Relaxed structures from a DFT study of hexafluorobutadiene adsorbed on Si(100)-(2×1), with one H on each dimer atom

They can include metastable forms and reference structures, such as a clean host or a free molecule. Learned potentials proposed many of the starting structures, and made any amorphous part.

A slab (C4F6H24Si56), relaxed in r2SCAN+rVV10 with the first 32 atoms held:
90
Lattice="10.8715 0 0 0 10.8715 0 0 0 31" pbc="T T F"
H 0.806 0.806 5.006
H 6.239 0.804 5
H 1.912 1.912 5.006
H 7.35 1.914 5
H 3.524 3.524 5.006
H 8.957 3.522 5
H 4.63 4.63 5.006
H 10.068 4.632 5
H 0.804 6.239 5
H 6.242 6.242 5.006
H 7.348 7.348 5.006
H 1.914 7.35 5
H 3.522 8.957 5
H 8.959 8.959 5.006
H 4.632 10.068 5
H 10.066 10.066 5.006
Si 0 0 5.928
Si 5.436 0 5.928
Si 2.718 2.718 5.928
Si 8.154 2.718 5.928
Si 0 5.436 5.928
Si 5.436 5.436 5.928
Si 2.718 8.154 5.928
Si 8.154 8.154 5.928
Si 4.077 1.359 7.287
Si 9.513 1.359 7.287
Si 1.359 4.077 7.287
Si 6.795 4.077 7.287
Si 4.077 6.795 7.287
Si 9.513 6.795 7.287
Si 1.359 9.513 7.287
Si 6.795 9.513 7.287
Si 8.131 0.023 8.644
Si 5.459 2.695 8.643
Si 10.849 2.743 8.643
Si 8.178 5.413 8.643
Si 2.694 5.459 8.645
Si 0.024 8.13 8.645
Si 5.412 8.177 8.643
Si 2.74 10.848 8.643
Si 1.36 1.36 9.916
Si 4.076 4.077 9.918
Si 6.795 6.795 9.916
Si 9.512 9.512 9.919
Si 6.796 1.36 10.082
Si 9.519 4.083 10.084
Si 1.358 6.794 10.088
Si 4.072 9.508 10.083
Si 0.001 0.002 11.232
Si 2.717 2.718 11.234
Si 5.435 5.438 11.231
Si 8.153 8.152 11.234
Si 8.16 2.723 11.476
Si 0.004 5.438 11.498
Si 2.715 8.15 11.491
Si 5.432 10.868 11.476
Si 9.592 1.293 12.719
Si 4.001 1.428 12.718
Si 1.442 3.997 12.736
Si 6.726 4.153 12.714
Si 4.153 6.713 12.732
Si 9.435 6.876 12.735
Si 6.864 9.437 12.717
Si 1.28 9.592 12.728
Si 2.212 0.507 13.945
Si 4.949 3.207 13.928
Si 3.251 4.904 13.944
Si 7.641 5.944 13.941
Si 5.941 7.649 13.944
Si 10.341 8.689 13.935
Si 8.643 10.386 13.928
Si 0.509 2.21 13.951
H 2.593 0.126 15.338
H 0.13 2.579 15.346
H 5.329 2.832 15.323
H 8.004 5.559 15.338
H 5.566 8.026 15.34
H 8.269 10.758 15.326
H 2.923 5.238 15.358
F 0.245 5.659 15.429
H 10.677 8.367 15.351
F 2.024 7.419 16.48
C 0.18 6.007 16.736
C 1.101 6.847 17.209
F 9.784 4.128 17.439
C 9.952 5.466 17.482
C 9.076 6.184 18.186
F 9.096 7.492 18.262
F 1.161 7.229 18.462
F 8.11 5.664 18.897

A slab (C4F6H24Si56), relaxed in r2SCAN+rVV10 with the first 32 atoms held:
90
Lattice="10.8715 0 0 0 10.8715 0 0 0 31" pbc="T T F"
H 0.806 0.806 5.006
H 6.239 0.804 5
H 1.912 1.912 5.006
H 7.35 1.914 5
H 3.524 3.524 5.006
H 8.957 3.522 5
H 4.63 4.63 5.006
H 10.068 4.632 5
H 0.804 6.239 5
H 6.242 6.242 5.006
H 7.348 7.348 5.006
H 1.914 7.35 5
H 3.522 8.957 5
H 8.959 8.959 5.006
H 4.632 10.068 5
H 10.066 10.066 5.006
Si 0 0 5.928
Si 5.436 0 5.928
Si 2.718 2.718 5.928
Si 8.154 2.718 5.928
Si 0 5.436 5.928
Si 5.436 5.436 5.928
Si 2.718 8.154 5.928
Si 8.154 8.154 5.928
Si 4.077 1.359 7.287
Si 9.513 1.359 7.287
Si 1.359 4.077 7.287
Si 6.795 4.077 7.287
Si 4.077 6.795 7.287
Si 9.513 6.795 7.287
Si 1.359 9.513 7.287
Si 6.795 9.513 7.287
Si 8.13 0.023 8.644
Si 5.458 2.694 8.643
Si 10.849 2.741 8.644
Si 8.176 5.414 8.643
Si 2.695 5.46 8.643
Si 0.024 8.132 8.643
Si 5.412 8.178 8.645
Si 2.742 10.848 8.645
Si 1.36 1.36 9.918
Si 4.077 4.077 9.916
Si 6.795 6.796 9.919
Si 9.513 9.513 9.916
Si 6.788 1.353 10.084
Si 9.512 4.077 10.082
Si 1.364 6.8 10.083
Si 4.078 9.514 10.088
Si 0.001 -0.001 11.232
Si 2.719 2.719 11.234
Si 5.435 5.434 11.232
Si 8.154 8.156 11.234
Si 8.147 2.714 11.476
Si 0.004 5.441 11.476
Si 2.721 8.158 11.492
Si 5.431 10.87 11.498
Si 9.581 1.283 12.714
Si 3.993 1.44 12.736
Si 1.435 4.009 12.717
Si 6.715 4.144 12.719
Si 4.155 6.716 12.728
Si 9.443 6.871 12.718
Si 6.872 9.432 12.735
Si 1.283 9.595 12.733
Si 2.184 0.534 13.944
Si 0.486 2.23 13.928
Si 3.223 4.929 13.945
Si 7.664 5.923 13.929
Si 5.966 7.619 13.935
Si 10.366 8.659 13.944
Si 8.665 10.364 13.942
Si 4.927 3.227 13.951
H 0.107 2.606 15.323
H 5.305 2.857 15.346
H 2.842 5.311 15.338
H 8.038 5.551 15.326
H 10.739 8.282 15.341
H 8.302 10.748 15.339
H 2.511 0.201 15.358
H 5.629 7.941 15.351
F 5.179 10.642 15.426
F 3.396 8.889 16.482
C 5.245 10.295 16.733
C 4.322 9.459 17.209
F 6.539 1.291 17.419
C 6.351 10.828 17.476
C 7.216 10.104 18.187
F 7.178 8.797 18.274
F 4.261 9.082 18.463
F 8.189 10.617 18.894

A slab (C4F6H24Si56), relaxed in r2SCAN+rVV10 with the first 32 atoms held:
90
Lattice="10.8715 0 0 0 10.8715 0 0 0 31" pbc="T T F"
H 0.806 0.806 5.006
H 6.239 0.804 5
H 1.912 1.912 5.006
H 7.35 1.914 5
H 3.524 3.524 5.006
H 8.957 3.522 5
H 4.63 4.63 5.006
H 10.068 4.632 5
H 0.804 6.239 5
H 6.242 6.242 5.006
H 7.348 7.348 5.006
H 1.914 7.35 5
H 3.522 8.957 5
H 8.959 8.959 5.006
H 4.632 10.068 5
H 10.066 10.066 5.006
Si 0 0 5.928
Si 5.436 0 5.928
Si 2.718 2.718 5.928
Si 8.154 2.718 5.928
Si 0 5.436 5.928
Si 5.436 5.436 5.928
Si 2.718 8.154 5.928
Si 8.154 8.154 5.928
Si 4.077 1.359 7.287
Si 9.513 1.359 7.287
Si 1.359 4.077 7.287
Si 6.795 4.077 7.287
Si 4.077 6.795 7.287
Si 9.513 6.795 7.287
Si 1.359 9.513 7.287
Si 6.795 9.513 7.287
Si 8.131 0.023 8.643
Si 5.459 2.696 8.643
Si 10.849 2.743 8.643
Si 8.178 5.414 8.643
Si 2.694 5.459 8.645
Si 0.024 8.13 8.645
Si 5.412 8.177 8.643
Si 2.74 10.848 8.643
Si 1.36 1.36 9.916
Si 4.076 4.077 9.918
Si 6.795 6.795 9.916
Si 9.512 9.512 9.919
Si 6.796 1.36 10.082
Si 9.52 4.084 10.084
Si 1.358 6.794 10.088
Si 4.073 9.508 10.083
Si 0 0.003 11.232
Si 2.717 2.718 11.234
Si 5.435 5.438 11.231
Si 8.153 8.152 11.234
Si 8.16 2.723 11.475
Si 0.004 5.438 11.498
Si 2.715 8.15 11.491
Si 5.432 10.868 11.476
Si 9.592 1.294 12.719
Si 4.001 1.428 12.718
Si 1.442 3.998 12.736
Si 6.725 4.154 12.713
Si 4.153 6.713 12.732
Si 9.435 6.876 12.735
Si 6.864 9.437 12.717
Si 1.28 9.592 12.728
Si 2.212 0.507 13.945
Si 4.949 3.208 13.928
Si 3.251 4.904 13.944
Si 7.641 5.944 13.94
Si 5.941 7.649 13.944
Si 10.341 8.69 13.935
Si 8.643 10.386 13.929
Si 0.509 2.21 13.951
H 2.593 0.126 15.338
H 0.13 2.58 15.346
H 5.329 2.832 15.323
H 8.002 5.558 15.337
H 5.567 8.026 15.34
H 8.27 10.758 15.326
H 2.924 5.238 15.358
F 0.256 5.668 15.43
H 10.679 8.369 15.351
F 2.033 7.415 16.502
C 0.169 6.026 16.733
C 1.09 6.858 17.219
F 9.722 4.174 17.413
C 9.917 5.508 17.459
C 9.041 6.245 18.142
F 9.085 7.553 18.216
F 1.133 7.245 18.47
F 8.049 5.746 18.833

A slab (C4F6H24Si56), relaxed in r2SCAN+rVV10 with the first 32 atoms held:
90
Lattice="10.8715 0 0 0 10.8715 0 0 0 31" pbc="T T F"
H 0.806 0.806 5.006
H 6.239 0.804 5
H 1.912 1.912 5.006
H 7.35 1.914 5
H 3.524 3.524 5.006
H 8.957 3.522 5
H 4.63 4.63 5.006
H 10.068 4.632 5
H 0.804 6.239 5
H 6.242 6.242 5.006
H 7.348 7.348 5.006
H 1.914 7.35 5
H 3.522 8.957 5
H 8.959 8.959 5.006
H 4.632 10.068 5
H 10.066 10.066 5.006
Si 0 0 5.928
Si 5.436 0 5.928
Si 2.718 2.718 5.928
Si 8.154 2.718 5.928
Si 0 5.436 5.928
Si 5.436 5.436 5.928
Si 2.718 8.154 5.928
Si 8.154 8.154 5.928
Si 4.077 1.359 7.287
Si 9.513 1.359 7.287
Si 1.359 4.077 7.287
Si 6.795 4.077 7.287
Si 4.077 6.795 7.287
Si 9.513 6.795 7.287
Si 1.359 9.513 7.287
Si 6.795 9.513 7.287
Si 8.131 0.024 8.644
Si 5.459 2.696 8.645
Si 10.848 2.741 8.643
Si 8.176 5.413 8.643
Si 2.696 5.459 8.645
Si 0.025 8.13 8.644
Si 5.412 8.177 8.643
Si 2.742 10.847 8.643
Si 1.359 1.357 9.915
Si 4.078 4.079 9.921
Si 6.793 6.794 9.917
Si 9.516 9.514 9.917
Si 6.795 1.36 10.085
Si 9.512 4.077 10.083
Si 1.362 6.796 10.086
Si 4.076 9.511 10.085
Si 0.003 0 11.235
Si 2.719 2.713 11.229
Si 5.434 5.44 11.24
Si 8.155 8.153 11.227
Si 5.434 0 11.483
Si 8.154 2.72 11.486
Si 0 5.436 11.482
Si 2.719 8.154 11.492
Si 9.59 1.284 12.725
Si 3.998 1.432 12.726
Si 1.433 3.995 12.716
Si 6.72 4.155 12.728
Si 4.155 6.724 12.74
Si 9.435 6.871 12.72
Si 6.873 9.435 12.716
Si 1.285 9.591 12.732
Si 0.508 2.212 13.945
Si 4.93 3.221 13.942
Si 3.224 4.918 13.932
Si 7.65 5.946 13.946
Si 5.952 7.654 13.949
Si 10.357 8.666 13.934
Si 8.656 10.367 13.938
Si 2.211 0.508 13.953
H 2.589 0.136 15.348
H 0.13 2.598 15.338
H 5.301 2.849 15.34
H 2.818 5.262 15.326
H 8.034 5.57 15.341
H 5.6 8.054 15.34
H 10.717 8.286 15.33
H 8.277 10.739 15.334
F 2.899 8.076 16.135
F 4.599 6.297 17.25
C 2.494 7.297 17.163
F 0.522 5.18 17.268
C 0.242 6.416 17.602
C 1.12 7.419 17.559
C 3.381 6.46 17.7
F 0.683 8.655 17.878
F 9.875 6.549 17.999
F 3.123 5.673 18.716

A slab (C4F6H24Si56), relaxed in r2SCAN+rVV10 with the first 32 atoms held:
90
Lattice="10.8715 0 0 0 10.8715 0 0 0 31" pbc="T T F"
H 0.806 0.806 5.006
H 6.239 0.804 5
H 1.912 1.912 5.006
H 7.35 1.914 5
H 3.524 3.524 5.006
H 8.957 3.522 5
H 4.63 4.63 5.006
H 10.068 4.632 5
H 0.804 6.239 5
H 6.242 6.242 5.006
H 7.348 7.348 5.006
H 1.914 7.35 5
H 3.522 8.957 5
H 8.959 8.959 5.006
H 4.632 10.068 5
H 10.066 10.066 5.006
Si 0 0 5.928
Si 5.436 0 5.928
Si 2.718 2.718 5.928
Si 8.154 2.718 5.928
Si 0 5.436 5.928
Si 5.436 5.436 5.928
Si 2.718 8.154 5.928
Si 8.154 8.154 5.928
Si 4.077 1.359 7.287
Si 9.513 1.359 7.287
Si 1.359 4.077 7.287
Si 6.795 4.077 7.287
Si 4.077 6.795 7.287
Si 9.513 6.795 7.287
Si 1.359 9.513 7.287
Si 6.795 9.513 7.287
Si 8.132 0.018 8.639
Si 0 2.733 8.637
Si 5.457 2.693 8.647
Si 8.152 5.424 8.642
Si 2.694 5.46 8.648
Si 0.03 8.123 8.644
Si 5.415 8.168 8.646
Si 2.734 10.869 8.647
Si 4.073 4.076 9.925
Si 9.516 9.506 9.908
Si 1.385 1.389 9.964
Si 9.52 4.081 10.02
Si 6.759 6.775 9.96
Si 6.793 1.349 10.077
Si 1.368 6.794 10.097
Si 4.076 9.521 10.054
Si 8.149 8.15 11.226
Si 0.013 10.862 11.221
Si 2.753 2.761 11.315
Si 5.393 5.397 11.304
Si 8.205 2.708 11.413
Si 10.841 5.416 11.448
Si 2.747 8.177 11.471
Si 5.428 10.853 11.474
Si 9.588 1.266 12.69
Si 6.814 4.125 12.674
Si 9.443 6.873 12.705
Si 6.867 9.422 12.72
Si 1.295 9.593 12.72
Si 4.022 1.411 12.761
Si 1.366 4.007 12.755
Si 4.133 6.742 12.777
Si 7.678 5.926 13.933
H 1.371 6.777 13.884
Si 10.364 8.668 13.926
Si 8.655 10.364 13.925
Si 2.199 0.504 13.969
Si 0.468 2.184 13.953
Si 5.491 2.756 14.019
Si 2.404 5.7 14.007
Si 5.972 7.628 13.964
H 6.322 1.883 14.899
F 4.714 3.788 14.988
H 0.013 2.534 15.327
H 8.064 5.536 15.322
H 10.722 8.296 15.327
H 8.285 10.757 15.317
H 2.553 0.112 15.364
H 5.659 8.014 15.369
C 2.496 5.483 15.882
F 3.094 7.736 16.078
F 2.501 3.096 16.156
C 2.014 4.294 16.557
C 2.809 6.56 16.602
C 1.068 4.248 17.496
F 2.852 6.644 17.911
F 0.443 5.308 17.962
F 0.65 3.143 18.068

A slab (C4F6H24Si56), relaxed in r2SCAN+rVV10 with the first 32 atoms held:
90
Lattice="10.8715 0 0 0 10.8715 0 0 0 31" pbc="T T F"
H 0.806 0.806 5.006
H 6.239 0.804 5
H 1.912 1.912 5.006
H 7.35 1.914 5
H 3.524 3.524 5.006
H 8.957 3.522 5
H 4.63 4.63 5.006
H 10.068 4.632 5
H 0.804 6.239 5
H 6.242 6.242 5.006
H 7.348 7.348 5.006
H 1.914 7.35 5
H 3.522 8.957 5
H 8.959 8.959 5.006
H 4.632 10.068 5
H 10.066 10.066 5.006
Si 0 0 5.928
Si 5.436 0 5.928
Si 2.718 2.718 5.928
Si 8.154 2.718 5.928
Si 0 5.436 5.928
Si 5.436 5.436 5.928
Si 2.718 8.154 5.928
Si 8.154 8.154 5.928
Si 4.077 1.359 7.287
Si 9.513 1.359 7.287
Si 1.359 4.077 7.287
Si 6.795 4.077 7.287
Si 4.077 6.795 7.287
Si 9.513 6.795 7.287
Si 1.359 9.513 7.287
Si 6.795 9.513 7.287
Si 8.139 0.001 8.645
Si 5.454 2.71 8.644
Si 10.843 2.748 8.64
Si 8.18 5.411 8.648
Si 2.715 5.451 8.644
Si 0.002 8.139 8.642
Si 5.417 8.175 8.646
Si 2.741 10.851 8.64
Si 1.354 1.366 9.903
Si 6.8 6.795 9.927
Si 6.797 1.355 10.041
Si 4.109 4.103 9.961
Si 1.35 6.791 10.034
Si 9.485 9.482 9.968
Si 9.511 4.077 10.094
Si 4.08 9.515 10.077
Si 10.864 0.008 11.22
Si 2.715 2.726 11.219
Si 5.485 5.471 11.307
Si 8.115 8.109 11.321
Si 2.683 8.149 11.428
Si 5.447 0.024 11.454
Si 8.137 2.687 11.457
Si 0.024 5.454 11.463
Si 9.587 1.284 12.718
Si 3.998 1.442 12.695
Si 1.437 4.002 12.714
Si 4.091 6.738 12.708
Si 1.294 9.605 12.687
Si 6.749 4.11 12.757
Si 9.491 6.863 12.771
Si 6.854 9.481 12.753
Si 2.215 0.514 13.918
Si 0.512 2.209 13.93
Si 4.915 3.211 13.943
Si 10.411 8.691 13.945
Si 3.216 4.927 13.95
Si 8.402 5.204 14.042
Si 5.261 8.292 14.011
Si 8.68 10.378 13.967
H 9.461 4.151 14.082
H 4.28 9.293 14.521
H 2.585 0.135 15.313
H 0.151 2.57 15.331
H 5.229 2.762 15.328
H 2.833 5.3 15.344
F 5.86 7.576 15.325
H 10.864 8.347 15.323
H 8.325 10.764 15.363
C 7.948 5.416 15.857
F 8.446 7.702 16.047
F 8.046 3.063 16.22
C 7.427 4.235 16.517
C 8.067 6.548 16.549
C 6.362 4.149 17.314
F 5.596 5.168 17.631
F 7.804 6.7 17.825
F 5.939 3.03 17.857
